Relaxed surfaces of Hf3Se4 (P63/m)

Miller indices refer to the conventional cell with roughly a = 10.2 Å, c = 3.7 Å. A slab's termination, or an adsorbate's site, needn't be the most stable one. Unless it was free, the lattice is the bulk crystal's, which may come from another functional.

A (10-10) slab (6 Hf and 8 Se atoms), relaxed in r2SCAN with the first 5 atoms held:
14
Lattice="3.7038 0 0 0 10.3046 0 0 0 22.4168" pbc="T T F"
Hf 0.926 5.938 9.801
Se 0.926 8.239 11.308
Se 2.778 5.152 11.625
Se 2.778 1.269 11.769
Hf 0.926 3.18 11.857
Hf 2.778 4.654 7.8
Se 2.778 7.117 8.122
Se 0.926 3.253 9.132
Hf 2.778 9.216 13.056
Hf 0.926 6.275 13.219
Hf 2.778 1.906 14.258
Se 0.926 3.827 14.512
Se 0.926 0.035 14.793
Se 2.778 7.215 14.811

A (10-10) slab (6 Hf and 8 Se atoms), relaxed in r2SCAN with the first 4 atoms held:
14
Lattice="3.7038 0 0 0 10.3046 0 0 0 22.4168" pbc="T T F"
Hf 2.778 4.654 6.55
Se 2.778 7.117 6.872
Se 0.926 3.253 7.882
Hf 0.926 5.938 8.551
Se 0.926 8.183 10.261
Se 2.778 1.098 10.44
Se 2.778 5.031 10.376
Hf 0.926 3.046 10.604
Hf 2.778 9.134 11.927
Hf 0.926 6.125 12.023
Hf 2.778 1.806 12.958
Se 0.926 3.706 13.264
Se 2.778 7.077 13.623
Se 0.926 10.274 13.622

A (10-10) slab (6 Hf and 8 Se atoms), relaxed in r2SCAN with the first 10 atoms held:
14
Lattice="3.7038 0 0 0 10.3046 0 0 0 22.4168" pbc="T T F"
Se 0.926 0.035 6.374
Se 2.778 7.215 6.356
Se 0.926 3.827 6.655
Hf 2.778 1.906 6.908
Hf 0.926 6.275 7.948
Hf 2.778 9.216 8.111
Hf 0.926 3.18 9.31
Se 2.778 1.269 9.398
Se 2.778 5.152 9.542
Se 0.926 8.239 9.858
Hf 0.926 5.967 11.435
Se 0.926 3.272 12.039
Se 2.778 7.131 13.103
Hf 2.778 4.655 13.401

A (10-10) slab with H added as an adsorbate (1 H, 12 Hf and 16 Se atoms), relaxed in r2SCAN with the first 20 atoms held:
29
Lattice="7.4077 0 0 0 10.3046 0 0 0 22.4168" pbc="T T F"
Se 0.926 0.035 6.374
Se 4.63 0.035 6.374
Se 2.778 7.215 6.356
Se 6.482 7.215 6.356
Se 0.926 3.827 6.655
Se 4.63 3.827 6.655
Hf 2.778 1.906 6.908
Hf 6.482 1.906 6.908
Hf 0.926 6.275 7.948
Hf 4.63 6.275 7.948
Hf 2.778 9.216 8.111
Hf 6.482 9.216 8.111
Hf 0.926 3.18 9.31
Hf 4.63 3.18 9.31
Se 2.778 1.269 9.398
Se 6.482 1.269 9.398
Se 2.778 5.152 9.542
Se 6.482 5.152 9.542
Se 0.926 8.239 9.858
Se 4.63 8.239 9.858
Hf 4.617 6.012 11.402
Hf 0.932 5.873 11.471
Se 0.934 3.155 11.994
Se 4.633 3.472 12.3
Se 2.818 7.044 13.109
Se 6.44 7.035 13.096
Hf 2.495 4.569 13.514
Hf 6.775 4.564 13.508
H 0.928 4.304 14.757

A (10-10) slab with H added as an adsorbate (1 H, 12 Hf and 16 Se atoms), relaxed in r2SCAN with the first 20 atoms held:
29
Lattice="7.4077 0 0 0 10.3046 0 0 0 22.4168" pbc="T T F"
Se 0.926 0.035 6.374
Se 4.63 0.035 6.374
Se 2.778 7.215 6.356
Se 6.482 7.215 6.356
Se 0.926 3.827 6.655
Se 4.63 3.827 6.655
Hf 2.778 1.906 6.908
Hf 6.482 1.906 6.908
Hf 0.926 6.275 7.948
Hf 4.63 6.275 7.948
Hf 2.778 9.216 8.111
Hf 6.482 9.216 8.111
Hf 0.926 3.18 9.31
Hf 4.63 3.18 9.31
Se 2.778 1.269 9.398
Se 6.482 1.269 9.398
Se 2.778 5.152 9.542
Se 6.482 5.152 9.542
Se 0.926 8.239 9.858
Se 4.63 8.239 9.858
Hf 0.729 5.961 11.458
Hf 4.826 5.961 11.458
Se 0.86 3.291 12.097
Se 4.696 3.291 12.097
Se 2.778 6.849 12.95
Se 6.482 7.232 13.164
Hf 2.778 4.382 13.484
Hf 6.482 4.736 13.532
H 2.778 4.025 15.304

A (10-10) slab (12 Hf and 16 Se atoms), relaxed in r2SCAN with the first 20 atoms held:
28
Lattice="7.4077 0 0 0 10.3046 0 0 0 22.4168" pbc="T T F"
Se 0.926 0.035 6.374
Se 4.63 0.035 6.374
Se 2.778 7.215 6.356
Se 6.482 7.215 6.356
Se 0.926 3.827 6.655
Se 4.63 3.827 6.655
Hf 2.778 1.906 6.908
Hf 6.482 1.906 6.908
Hf 0.926 6.275 7.948
Hf 4.63 6.275 7.948
Hf 2.778 9.216 8.111
Hf 6.482 9.216 8.111
Hf 0.926 3.18 9.31
Hf 4.63 3.18 9.31
Se 2.778 1.269 9.398
Se 6.482 1.269 9.398
Se 2.778 5.152 9.542
Se 6.482 5.152 9.542
Se 0.926 8.239 9.858
Se 4.63 8.239 9.858
Hf 0.926 5.938 11.444
Hf 4.63 5.995 11.447
Se 0.929 3.198 11.98
Se 4.632 3.367 12.161
Se 2.809 7.103 13.118
Se 6.451 7.104 13.118
Hf 2.554 4.627 13.435
Hf 6.707 4.627 13.436
